Relaxed structures: PtS2 on WTeSe

In the stack, the two sheets are strained by up to about 3% to share a cell.

The stack (Pt7S14Se7Te7W7), relaxed in r2SCAN+rVV10:
42
Lattice="9.1901 0 0 -4.5951 7.9589 0 0 0 23.3668" pbc="T T F"
Te 3.938 0.758 7.021
Te 0.656 1.895 7.021
Te 6.565 3.032 7.02
Te 3.282 4.169 7.02
Te 0 5.306 7.021
Te -3.282 6.443 7.021
Te 2.626 7.58 7.021
W 0 0 8.859
W 5.907 1.136 8.855
W 2.626 2.275 8.855
W -0.657 3.409 8.855
W 5.253 4.548 8.856
W 1.97 5.686 8.856
W -1.315 6.823 8.856
Se 3.284 4.173 10.45
Se -0.003 5.304 10.442
Se 3.939 0.759 10.455
Se 0.662 1.895 10.45
Se 6.564 3.028 10.454
Se -3.284 6.441 10.456
Se 2.623 7.583 10.454
S 5.563 0.929 13.843
S -0.353 2.067 13.848
S 2.935 3.197 13.848
S 6.217 4.34 13.845
S 3.594 6.609 13.845
S -2.315 7.752 13.844
S 0.315 5.478 13.857
Pt 0.311 0.17 15.118
Pt 3.593 1.306 15.12
Pt 6.874 2.444 15.12
Pt 0.967 3.58 15.122
Pt 4.248 4.718 15.12
Pt -1.659 5.855 15.121
Pt 1.624 6.994 15.122
S 7.532 0.551 16.396
S 1.623 1.684 16.396
S 4.905 2.823 16.397
S -1.004 3.96 16.396
S 2.279 5.097 16.396
S 5.561 6.234 16.395
S -0.346 7.37 16.396
